Relaxed structures: amorphous SiO2/HfO2 with an oxide layer of 50% Bi and 50% Ce

Each slab has the added oxide between SiO2 below and HfO2 above. Learned potentials melted, quenched and relaxed it. DFT then relaxed only its middle, for up to 12 steps.

A slab (Bi4Ce4Hf24O110Si24), relaxed in r2SCAN:
166
Lattice="10.5 0 0 0 10.5 0 0 0 30" pbc="T T F"
O 3.003 5.303 5.423
O 2.218 7.992 5.456
O 0.328 6.162 5.656
O 0.389 10.054 5.693
O 3.007 0.001 5.986
O 3.948 2.685 5.977
Si 1.937 6.441 5.961
O 8.006 0.011 6.114
O 5.602 4.932 6.203
O 9.13 8.247 6.182
Si 1.809 9.397 6.218
Si 4.059 4.326 6.269
O 8.254 5.712 6.421
Si 9.542 6.713 6.534
Si 9.46 9.825 6.477
Si 3.913 1.186 6.695
O 5.473 0.71 6.851
Si 6.841 5.403 7.2
Si 6.946 0.243 7.357
O 2.064 6.485 7.586
O 3.537 4.511 7.75
O 1.465 8.93 7.781
O 6.519 6.773 8.024
O 9.767 10.467 7.967
O 3.166 1.264 8.141
O 10.076 6.903 8.061
O 6.835 9.361 8.227
O 7.665 1.368 8.309
O 7.048 4.171 8.256
Si 1.074 7.456 8.421
Si 9.141 1.09 8.983
O 1.281 4.143 9.013
O 5.41 2.365 9.114
Si 6.793 7.977 9.083
O 10.055 2.446 9.219
Si 2.852 4.38 9.191
Si 3.989 1.684 9.504
Si 6.385 3.553 9.566
O 3.126 5.722 10.009
O 1.202 7.359 9.979
O 8.062 7.54 10
O 3.268 3.034 10.072
Si 0.304 3.525 10.129
O 5.599 8.413 10.146
O 5.672 4.845 10.304
O 4.28 0.356 10.396
O 8.978 0.36 10.443
O 7.374 2.958 10.713
O 10.111 4.861 10.763
O 3.076 8.583 10.816
Si 2.577 7.008 10.898
Si 4.499 9.328 11.001
O 0.892 2.777 11.464
Si 5.453 5.724 11.613
Si 8.112 7.47 11.622
O 4.195 6.727 11.834
Si 8.642 0.018 11.997
Si 0.141 5.742 12.031
O 1.608 6.437 12.127
O 6.758 6.629 12.07
Si 6.892 2.423 12.169
O 8.12 8.976 12.185
O 5.231 2.34 12.279
O 9.398 6.746 12.305
O 7.263 0.859 12.388
O 4.882 9.391 12.604
O 5.179 4.811 12.94
Si 1.284 3.276 12.96
O 2.875 3.617 12.957
O 9.758 0.415 13.054
Si 4.43 3.406 13.243
O 7.475 3.342 13.337
O 0.354 4.624 13.254
Ce 4.861 7.402 13.961
O 1.115 2.256 14.176
Ce 5.568 0.412 14.607
O 4.778 2.902 14.741
Bi 9.922 1.364 15.049
O 6.35 5.902 15.001
O 3.154 7.38 15.039
O 5.897 8.867 15.156
Ce 6.999 3.754 15.421
O 7.086 1.532 15.475
O 9.314 3.506 15.494
Bi 9.978 5.498 15.768
O 4.294 0.478 16.306
O 1.097 0.865 16.504
Bi 2.853 2.049 16.63
Bi 6.574 7.099 16.834
O 8.081 5.266 16.949
O 1.268 5.391 16.878
Hf 2.585 7.164 16.943
O 1.015 8.33 16.861
O 4.604 6.23 17.157
O 3.162 8.726 18.332
Ce 0.879 9.942 18.266
O 2.947 1.011 18.583
O 2.858 3.696 18.575
O 6.248 3.765 18.551
O 9.419 8.849 18.586
O 6.285 8.941 18.619
O 9.563 0.918 18.662
O 9.857 3.675 18.682
O 6.283 0.944 18.765
O 2.698 6.219 18.844
O 9.829 6.176 18.795
O 6.455 6.234 18.895
Hf 4.576 4.977 18.987
Hf 4.598 10.188 18.968
Hf 1.01 4.91 19.052
Hf 8.143 4.876 19.065
Hf 7.978 10.189 19.169
O 1.063 8.67 20.149
Hf 9.856 2.239 20.203
Hf 2.774 2.299 20.249
Hf 6.261 2.375 20.214
Hf 9.765 7.583 20.228
Hf 2.796 7.643 20.284
Hf 6.289 7.647 20.327
O 8.031 3.402 20.433
O 1.1 3.475 20.477
O 4.54 3.484 20.46
O 4.529 8.793 20.489
O 1.061 0.981 20.628
O 4.552 6.217 20.646
O 7.988 8.749 20.622
O 4.504 0.923 20.659
O 1.037 6.196 20.724
O 8.105 6.181 20.72
O 8.037 0.935 20.75
O 2.794 2.094 22.379
O 6.291 2.095 22.376
O 9.792 2.096 22.376
O 2.794 7.342 22.363
O 6.298 7.345 22.362
O 9.801 7.342 22.36
O 2.797 4.812 22.562
O 6.296 4.815 22.555
O 9.796 4.814 22.56
O 2.795 10.067 22.567
O 6.294 10.069 22.57
O 9.797 10.069 22.564
Hf 1.047 5.929 22.843
Hf 4.546 5.931 22.841
Hf 8.046 5.933 22.841
Hf 1.046 0.683 22.858
Hf 4.545 0.684 22.863
Hf 8.046 0.684 22.86
Hf 9.798 8.591 23.948
Hf 2.796 3.347 23.961
Hf 9.794 3.348 23.958
Hf 6.295 3.35 23.956
Hf 2.795 8.591 23.951
Hf 6.296 8.593 23.952
O 1.041 2.049 24.333
O 4.547 2.052 24.336
O 8.043 2.054 24.332
O 1.046 7.293 24.319
O 4.549 7.299 24.314
O 8.048 7.3 24.314
O 1.046 4.492 24.376
O 4.547 4.496 24.377
O 8.043 4.498 24.375
O 1.046 9.736 24.38
O 4.542 9.739 24.385
O 8.049 9.74 24.381

A slab (Bi4Ce4Hf24O110Si24), relaxed in r2SCAN:
166
Lattice="10.5 0 0 0 10.5 0 0 0 30" pbc="T T F"
O 2.867 2.865 5.526
O 5.545 3.432 5.493
O 0.218 3.483 5.488
O 0.972 0.906 5.624
O 7.656 1.917 5.561
O 0.403 8.743 5.681
O 8.999 10.304 5.681
O 10.279 6.094 5.799
O 8.203 4.44 5.897
Si 1.363 2.436 6.015
Si 7.058 3.302 6.109
Si 9.795 4.607 6.248
O 2.228 7.192 6.211
Si 0.024 10.211 6.203
Si 7.805 0.562 6.426
Si 4.264 2.882 6.372
Si 0.621 7.326 6.422
O 6.435 10.212 6.422
O 4.045 9.175 6.671
O 4.459 1.349 6.901
Si 3.308 7.849 7.22
Si 5.028 10.358 7.204
O 4.31 6.599 7.51
O 1.403 2.57 7.636
O 4.238 3.925 7.63
O 6.815 3.069 7.68
O 0.079 10.281 7.84
O 10.083 4.404 7.86
O 8.265 0.832 7.971
O 2.075 5.135 8.041
O 0.199 7.421 8.006
Si 3.682 5.298 8.263
Si 1.043 3.939 8.436
O 2.537 8.238 8.608
O 5.268 10.115 8.784
Si 9.358 0.05 8.892
O 8.639 9.103 9.216
Si 6.881 3.247 9.328
Si 1.15 7.736 9.277
O 6.746 4.822 9.719
O 3.958 5.573 9.841
O 5.605 2.467 10.026
O 8.347 2.865 9.987
O 0.973 3.7 9.965
O 1.261 6.41 10.211
O 9.652 0.768 10.295
Si 5.199 9.65 10.316
O 4.537 8.185 10.412
O 0.708 8.864 10.357
Si 8.031 8.549 10.596
O 7.86 6.952 10.653
Si 4.315 6.688 10.977
O 6.7 9.426 10.977
O 4.429 0.334 11.075
Si 9.304 2.137 11.112
O 2.999 2.583 11.122
Si 7.024 5.616 11.108
Si 4.539 1.969 11.202
Si 1.566 3.288 11.4
O 5.637 6.179 11.734
O 0.26 2.433 11.84
Si 1.594 6.254 11.796
O 9.07 8.964 11.778
Si 0.209 8.806 11.917
O 3.105 6.794 12.049
O 1.593 4.697 12.232
O 7.699 4.696 12.231
O 8.405 2.171 12.481
O 0.544 7.285 12.527
O 5.112 2.341 12.637
O 0.724 9.993 12.8
Si 8.191 3.603 13.393
Ce 7.965 10.043 13.78
O 3.265 0.119 13.987
O 9.492 4.365 14.011
O 8.581 8.097 14.169
O 2.036 2.38 14.302
Hf 1.206 0.458 14.538
O 7.159 3.104 14.524
O 5.97 10.403 14.509
Bi 4.511 1.757 14.577
O 9.512 0.446 14.683
Hf 9.275 6.368 14.889
Bi 4.129 9.076 15.206
O 7.531 5.822 15.437
O 0.923 5.897 15.406
O 1.594 9.139 15.446
Ce 1.11 3.663 15.851
O 0.69 1.469 16.274
Bi 7.03 4.14 16.51
O 4.003 0.106 16.557
Hf 1.291 7.577 16.588
O 9.187 3.447 16.735
O 9.666 7.163 16.666
Bi 9.182 1.228 17.148
O 2.79 3.796 17.122
O 3.23 7.487 17.055
O 7.558 2.465 18.387
O 7.932 5.424 18.408
O 0.675 8.288 18.379
O 5.272 5.46 18.541
O 5.447 8.875 18.487
O 8.513 8.931 18.606
Ce 4.066 0.1 18.733
O 10.269 2.135 18.722
O 4.886 2.201 18.67
O 0.049 5.298 18.666
Hf 9.305 7.138 18.725
Hf 3.849 3.959 18.872
Hf 4.213 7.275 18.867
Hf 9.052 3.802 19.03
O 2.026 0.451 19.388
O 2.857 5.825 19.414
O 3.062 8.653 19.811
O 2.292 3.426 20.043
Hf 6.441 2.117 20.166
Hf 6.575 5.524 20.224
Hf 1.176 9.08 20.172
Ce 7.07 9.145 20.164
O 7.717 0.597 20.278
Hf 0.958 1.875 20.273
Hf 1.196 5.303 20.288
O 7.959 7.033 20.336
O 7.689 3.801 20.535
O 5.152 0.365 20.643
O 0.183 7.205 20.62
O 10.349 3.723 20.743
O 5.111 3.853 20.681
O 5.262 7.112 20.675
O 10.478 0.14 20.795
O 1.109 1.985 22.373
O 6.358 1.984 22.372
O 1.111 5.486 22.375
O 6.361 5.486 22.374
O 1.11 8.984 22.373
O 6.36 8.984 22.374
O 3.831 1.983 22.568
O 9.082 1.982 22.567
O 3.831 5.481 22.569
O 9.082 5.481 22.569
O 3.832 8.98 22.569
O 9.081 8.982 22.569
Hf 4.945 0.232 22.856
Hf 10.195 0.232 22.856
Hf 4.945 3.731 22.857
Hf 10.197 3.731 22.857
Hf 4.946 7.231 22.858
Hf 10.196 7.233 22.857
Hf 2.36 1.98 23.957
Hf 7.609 1.98 23.957
Hf 2.36 5.48 23.959
Hf 7.61 5.48 23.959
Hf 2.36 8.979 23.959
Hf 7.61 8.98 23.957
O 1.064 0.234 24.33
O 6.313 0.235 24.33
O 1.063 3.734 24.331
O 6.314 3.734 24.329
O 1.063 7.236 24.333
O 6.313 7.234 24.332
O 3.505 0.23 24.379
O 8.755 0.23 24.38
O 3.506 3.73 24.383
O 8.756 3.73 24.381
O 3.504 7.228 24.382
O 8.754 7.23 24.381

A slab (Bi4Ce4Hf24O110Si24), relaxed in r2SCAN:
166
Lattice="10.5 0 0 0 10.5 0 0 0 30" pbc="T T F"
O 1.528 5.65 5.489
O 10.086 7.745 5.588
O 4.692 8.739 5.629
O 2.846 0.21 5.737
O 2.357 2.89 5.69
O 7.409 8.107 5.676
O 0.362 1.265 5.764
O 3.949 4.829 6.113
O 2.122 8.178 6.108
Si 2.369 4.428 6.243
Si 0.961 7.053 6.17
O 8.904 10.155 6.157
Si 1.901 1.433 6.252
Si 8.849 8.543 6.309
Si 3.306 9.261 6.336
O 8.444 2.309 6.389
O 6.804 4.389 6.402
Si 5.981 8.136 6.44
Si 9.491 1.085 6.609
Si 5.364 5.053 6.883
O 5.612 6.641 6.923
Si 8.04 3.655 7.213
O 9.398 4.539 7.464
O 1.598 4.3 7.699
O 0.579 6.617 7.687
O 6.166 9.104 7.747
O 1.927 1.31 7.884
O 8.875 8.168 7.883
O 3.611 9.394 7.935
O 9.86 1.13 8.196
Si 0.256 5.11 8.202
O 5.057 4.369 8.314
O 7.438 3.297 8.69
Si 4.966 9.235 8.826
Si 0.757 1.27 9.001
Si 6.165 3.986 9.438
Si 8.786 8.468 9.439
O 5.019 7.77 9.605
O 0.608 2.656 9.822
O 0.128 5.351 9.807
O 5.13 10.466 9.817
O 8.397 9.962 9.893
O 10.215 8.022 10.033
O 6.42 5.417 10.129
O 7.656 7.543 10.074
O 0.901 0.14 10.224
Si 6.194 6.981 10.385
O 5.823 3.066 10.727
Si 0.348 6.713 10.718
O 1.855 7.059 11.121
Si 8.251 0.012 11.419
O 8.33 1.571 11.514
Bi 10.204 3.22 11.606
O 3.236 2.025 11.691
Ce 4.841 0.625 11.848
Si 0.596 10.494 11.811
O 9.855 6.347 11.96
O 5.963 7.186 11.98
O 4.043 9.219 12.046
O 6.93 9.695 12.107
O 1.599 4.13 12.195
O 9.597 9.854 12.18
Si 5.793 3.678 12.274
O 4.324 4.417 12.347
Si 3.002 3.42 12.485
O 0.593 1.422 12.644
O 7.07 4.569 12.75
O 1.544 9.629 12.784
Bi 2.711 7.833 12.855
Si 6.561 8.305 12.955
O 5.795 2.356 13.189
Si 9.383 6.831 13.401
O 8.055 7.844 13.491
O 3.025 2.974 14.076
O 10.435 7.775 14.156
O 5.575 8.368 14.229
O 7.934 0.17 14.333
Si 7.705 4.574 14.288
O 9.038 5.525 14.251
O 4.845 0.356 14.434
Bi 1.781 1.008 14.568
O 8.244 3.135 14.74
Hf 9.335 9.436 14.683
Ce 6.703 1.628 15.26
O 6.622 5.187 15.29
O 1.486 5.737 15.268
Si 4.906 9.49 15.263
O 0.744 2.653 15.5
Hf 2.333 4.071 15.632
O 0.21 10.383 15.735
O 3.474 9.203 15.919
O 5.999 9.687 16.426
O 8.79 8.897 16.522
O 3.951 4.41 16.667
Bi 0.214 6.681 16.656
O 6.362 2.708 16.925
Hf 10.215 3.195 17.29
O 9.509 5.036 17.315
Ce 6.093 4.748 17.352
O 1.671 3.711 17.534
O 9.046 1.566 17.616
Hf 10.032 10.194 17.796
Hf 7.132 8.788 17.863
O 4.342 1.127 18.095
O 1.306 0.715 18.172
O 1.658 6.238 18.2
O 4.603 6.271 18.229
O 7.627 6.867 18.184
Ce 3.336 9.911 18.229
Hf 3.125 4.731 18.634
O 0.366 8.592 18.668
O 8.216 10.069 18.828
O 5.471 8.879 19.03
O 4.996 3.847 19.087
O 7.81 3.762 19.201
O 10.313 3.063 19.301
Hf 8.274 5.628 19.622
Hf 8.352 1.776 19.652
O 2.987 8.428 19.742
Hf 1.288 1.842 19.902
Hf 4.649 2.068 19.866
O 2.772 3.203 19.924
Hf 4.762 7.247 19.918
Hf 1.284 7.283 19.871
O 3.069 0.687 20.348
O 10.023 0.747 20.347
O 6.495 1.232 20.261
O 10.095 6.091 20.321
O 3.027 5.976 20.364
O 6.465 6.073 20.404
O 1.269 1.994 22.007
O 4.77 1.993 22.009
O 8.272 1.995 22.008
O 1.272 7.242 22.006
O 4.771 7.243 22.004
O 8.27 7.245 22.006
O 1.275 4.717 22.203
O 4.773 4.716 22.204
O 8.273 4.718 22.202
O 1.277 9.968 22.204
O 4.773 9.966 22.204
O 8.273 9.968 22.203
Hf 3.026 0.581 22.494
Hf 6.523 0.582 22.493
Hf 10.025 0.581 22.491
Hf 3.024 5.831 22.491
Hf 6.523 5.832 22.49
Hf 10.024 5.831 22.489
Hf 1.273 3.245 23.592
Hf 4.773 3.246 23.593
Hf 8.274 3.246 23.592
Hf 1.274 8.495 23.591
Hf 4.773 8.494 23.591
Hf 8.272 8.495 23.591
O 10.024 1.949 23.964
O 3.021 1.953 23.963
O 6.523 1.953 23.963
O 3.024 4.394 24.021
O 6.524 4.393 24.018
O 10.023 4.391 24.014
O 3.025 7.202 23.96
O 6.521 7.202 23.961
O 10.022 7.199 23.961
O 3.024 9.643 24.023
O 6.523 9.643 24.019
O 10.024 9.639 24.014

A slab (Bi4Ce4Hf24O110Si24), relaxed in r2SCAN:
166
Lattice="10.5 0 0 0 10.5 0 0 0 30" pbc="T T F"
O 2.196 9.582 5.366
O 3.457 1.497 5.505
O 4.907 9.695 5.524
O 3.56 4.339 5.748
O 2.229 6.995 5.651
O 10.252 8.343 5.881
Si 3.481 10.419 5.936
Si 1.383 8.343 6.085
O 7.583 8.795 6.136
Si 3.714 2.834 6.435
Si 2.72 5.62 6.415
O 10.402 2.577 6.646
Si 6.082 9.27 6.601
O 9.355 0.16 6.721
O 1.267 4.969 6.735
Si 9.071 9.065 6.792
O 5.261 2.635 6.955
O 6.335 0.138 7.416
Si 0.986 3.529 7.409
Si 9.438 1.567 7.502
O 2.467 2.821 7.532
O 5.471 8.047 7.465
O 3.37 10.364 7.576
O 7.912 2.169 7.654
O 3.667 6.087 7.661
O 1.453 8.596 7.691
Si 6.341 1.71 7.771
O 9.073 8.654 8.38
Si 4.519 7.212 8.473
Si 2.511 9.425 8.594
O 0.241 3.894 8.783
O 10.253 1.353 8.896
O 9.43 6.233 9.121
O 3.45 8.221 9.184
O 5.808 2.002 9.298
O 5.294 6.487 9.631
Si 0.031 5.188 9.74
O 1.78 10.289 9.733
Si 8.934 7.764 9.808
Si 0.946 1.151 9.956
O 1.945 2.393 10.036
O 6.58 4.354 10.247
O 1.695 5.185 10.191
Si 5.575 3.099 10.471
O 7.673 6.88 10.549
Si 6.395 5.929 10.649
O 8.303 9.203 10.638
O 4.033 3.675 10.683
Si 2.395 3.787 10.771
O 10.364 7.799 10.818
O 9.781 4.663 11.12
O 0.317 1.067 11.501
O 6.11 2.328 11.797
Si 7.796 9.234 12.148
O 1.655 3.615 12.232
O 5.765 5.873 12.155
Si 10.492 8.126 12.369
Ce 10.097 3.244 12.529
O 6.355 8.636 12.564
O 7.693 0.315 12.654
Si 0.976 0.526 12.936
O 2.577 0.674 12.946
O 0.746 9.438 12.946
Si 6.467 1.335 12.999
O 8.972 8.342 13.01
O 0.893 6.935 13.146
O 5.125 0.535 13.438
O 3.844 2.815 13.79
Bi 5.631 7.162 13.757
Si 3.74 1.196 13.924
O 0.271 1.476 14.044
O 3.434 7.821 13.981
Si 2.229 6.754 14.113
O 2.945 5.291 14.162
O 6.902 2.277 14.255
O 9.91 4.09 14.45
Si 3.468 3.93 14.878
O 3.46 0.83 15.482
Bi 9.817 7.205 15.491
O 1.497 6.984 15.601
O 4.822 4.056 15.822
O 5.486 8.83 15.781
O 2.311 3.394 15.908
Hf 6.689 2.74 16.123
Ce 10.332 3.018 16.15
Ce 3.725 8.865 16.4
O 8.513 2.125 16.507
O 7.135 4.753 16.549
O 9.894 5.477 16.714
O 3.92 6.462 16.862
O 10.102 8.732 16.87
O 5.478 1.512 17.225
Hf 3.107 1.859 17.295
O 2.152 10.461 17.437
Hf 5.307 5.211 17.582
Bi 1.959 5.808 17.608
O 1.241 2.422 18.056
Hf 8.436 5.327 18.194
O 3.729 3.838 18.321
O 2.215 7.803 18.307
O 6.743 6.668 18.401
Ce 0.644 9.433 18.527
O 9.427 3.652 18.578
O 4.58 9.07 18.586
O 6.523 4.078 18.791
O 9.989 6.731 18.948
Hf 5.669 0.317 18.971
O 3.785 1.33 19.149
O 7.298 9.42 19.453
O 10.172 0.715 19.597
O 7.13 1.596 19.722
O 3.829 5.944 19.714
Hf 0.202 2.731 19.776
Hf 3.499 7.968 19.987
O 1.221 4.681 20.111
Hf 7.117 7.508 20.188
O 2.314 9.688 20.222
Hf 3.368 4.104 20.308
O 8.138 5.448 20.353
Hf 7.109 3.533 20.542
Bi 8.396 0.253 20.811
Hf 10.484 6.285 20.766
O 5.154 0.178 20.907
Hf 3.308 0.679 20.975
O 2.042 2.453 21.008
O 1.644 7.37 21.031
O 5.324 7.793 21.033
O 8.962 2.774 21.118
O 5.12 3.223 21.073
O 8.906 7.879 21.118
O 0.019 4.218 22.737
O 3.519 4.217 22.738
O 7.021 4.219 22.737
O 0.019 9.466 22.719
O 3.516 9.465 22.718
O 7.018 9.466 22.721
O 0.021 1.695 22.928
O 3.524 1.692 22.927
O 7.023 1.694 22.929
O 0.02 6.94 22.92
O 3.521 6.94 22.922
O 7.02 6.94 22.921
Hf 1.772 2.809 23.223
Hf 5.272 2.809 23.224
Hf 8.771 2.81 23.223
Hf 1.77 8.057 23.203
Hf 5.271 8.057 23.203
Hf 8.771 8.056 23.204
Hf 0.021 0.22 24.306
Hf 3.522 0.218 24.306
Hf 7.022 0.22 24.308
Hf 0.02 5.476 24.316
Hf 3.52 5.477 24.317
Hf 7.02 5.476 24.318
O 1.772 1.37 24.743
O 5.274 1.369 24.746
O 8.772 1.369 24.745
O 1.768 4.184 24.692
O 5.27 4.185 24.692
O 8.769 4.184 24.692
O 1.769 6.626 24.737
O 5.27 6.627 24.739
O 8.77 6.626 24.738
O 1.772 9.431 24.672
O 5.269 9.431 24.67
O 8.773 9.429 24.671

A slab (Bi4Ce4Hf24O110Si24), relaxed in r2SCAN:
166
Lattice="10.5 0 0 0 10.5 0 0 0 30" pbc="T T F"
O 2.8 1.732 5.322
O 3.78 4.45 5.415
O 2.109 9.531 5.554
O 5.702 6.305 5.67
O 2.849 6.98 5.747
Si 3.501 2.99 6.104
Si 4.111 5.93 6.066
O 8.087 7.658 6.14
Si 2.239 0.499 6.252
Si 1.842 8.138 6.396
O 8.111 5.045 6.543
Si 7.133 6.383 6.542
O 0.204 7.961 6.452
O 4.866 2.257 6.594
O 0.777 1.049 6.679
O 9.102 10.183 6.657
Si 9.228 8.556 6.91
O 8.94 2.442 6.967
Si 9.775 1.052 7.267
O 2.535 3.349 7.369
O 3.264 0.193 7.534
Si 8.142 3.76 7.568
O 4.159 5.885 7.69
O 6.579 3.515 7.846
O 2.259 8.384 7.965
Si 5.511 2.351 8.068
O 6.653 6.576 8.084
O 4.837 8.443 8.098
Si 3.508 9.333 8.428
Si 5.133 6.892 8.533
O 8.918 8.432 8.5
O 6.283 1.079 8.714
O 9.939 0.973 8.886
Si 2.794 3.078 8.938
O 4.367 2.756 9.137
O 8.663 4.085 9.079
O 0.108 6.456 9.506
O 1.898 4.296 9.586
Si 9.666 7.778 9.802
O 2.484 1.761 9.948
O 3.507 9.823 9.944
O 4.977 6.786 10.146
Si 9.572 0.15 10.29
Si 6.756 1.081 10.293
Si 0.748 5.172 10.375
O 10.314 9.172 10.388
O 7.916 10.441 10.424
Si 8.52 3.767 10.622
Si 3.573 0.749 10.74
O 7.597 2.417 10.754
O 8.57 7.29 10.87
O 5.271 0.933 11.043
O 10.109 4.115 10.966
O 7.575 4.845 11.357
O 10.056 1.03 11.536
O 1.389 5.897 11.645
Si 4.995 6.987 11.784
Si 7.906 6.309 11.946
O 2.976 0.6 12.226
O 4.213 8.326 12.337
O 6.508 6.983 12.365
O 4.092 5.807 12.474
Bi 0.7 1.728 13.099
Bi 2.459 6.947 13.054
O 8.942 6.045 13.163
O 9.781 3.377 13.503
Ce 4.3 10.349 13.926
Si 9.691 4.882 14.007
O 0.658 5.584 14.417
O 0.042 0.218 14.516
O 4.821 1.92 14.514
O 2.56 0.748 15.032
O 5.892 9.858 15.128
O 8.882 4.806 15.431
O 3.016 8.666 15.444
Bi 6.617 2.18 15.748
O 2.79 6.078 15.842
Si 1.329 5.354 15.904
O 7.16 6.939 15.898
O 6.35 4.302 16.026
O 1.093 3.765 16.189
Si 7.515 5.416 16.213
Ce 1.037 10.051 16.164
Bi 3.278 2.374 16.262
Si 3.17 7.542 16.621
Ce 6.698 8.866 16.907
O 8.575 2.54 17.141
O 0.495 5.95 17.131
O 8.32 10.066 17.111
O 5.049 1.524 17.2
O 1.642 1.144 17.318
Hf 9.882 4.003 17.438
O 4.595 7.401 17.387
O 8.301 5.381 17.652
O 2.043 7.925 17.727
Ce 8.437 1.154 18.874
O 10.459 2.637 18.903
O 3.173 2.624 19.006
O 6.784 7.684 18.969
O 6.378 10.292 18.978
O 6.607 2.403 19.141
O 3.111 5.539 19.069
Hf 1.213 6.543 19.14
O 9.965 7.653 19.135
O 10.404 10.428 19.09
O 3.195 0.015 19.194
O 10.126 5.093 19.245
O 6.515 5.189 19.349
Hf 4.968 6.44 19.299
Hf 1.515 1.298 19.428
Hf 4.884 1.354 19.374
Hf 8.353 6.416 19.538
O 1.558 8.028 20.503
O 4.737 8.029 20.488
Hf 3.145 4.018 20.621
Hf 6.649 9.13 20.621
Hf 10.114 9.102 20.61
O 8.514 2.703 20.735
Hf 6.697 3.723 20.701
Hf 3.137 9.273 20.736
Hf 10.233 3.761 20.765
O 4.851 2.777 20.894
O 8.371 10.427 20.945
O 1.483 2.711 20.953
O 8.323 7.941 20.969
O 1.404 0.018 21.148
O 4.945 0.035 21.136
O 1.387 5.301 21.054
O 4.749 5.347 21.123
O 8.402 5.208 21.161
O 3.139 4.127 22.78
O 6.639 4.126 22.782
O 10.138 4.128 22.783
O 3.139 9.376 22.781
O 6.638 9.377 22.781
O 10.137 9.378 22.78
O 3.139 1.403 22.976
O 6.639 1.404 22.978
O 10.138 1.405 22.977
O 3.139 6.654 22.978
O 6.64 6.653 22.978
O 10.14 6.656 22.974
Hf 1.388 0.292 23.262
Hf 4.889 0.291 23.265
Hf 8.388 0.292 23.265
Hf 1.388 5.542 23.265
Hf 4.889 5.542 23.265
Hf 8.389 5.541 23.265
Hf 3.139 2.877 24.364
Hf 6.639 2.879 24.366
Hf 10.139 2.877 24.366
Hf 3.139 8.127 24.365
Hf 6.64 8.126 24.365
Hf 10.139 8.126 24.363
O 1.392 4.172 24.738
O 4.885 4.172 24.738
O 8.386 4.173 24.74
O 1.387 9.422 24.736
O 4.888 9.421 24.738
O 8.387 9.422 24.738
O 1.388 1.731 24.788
O 4.889 1.731 24.789
O 8.389 1.733 24.79
O 1.388 6.981 24.79
O 4.89 6.981 24.79
O 8.391 6.981 24.79
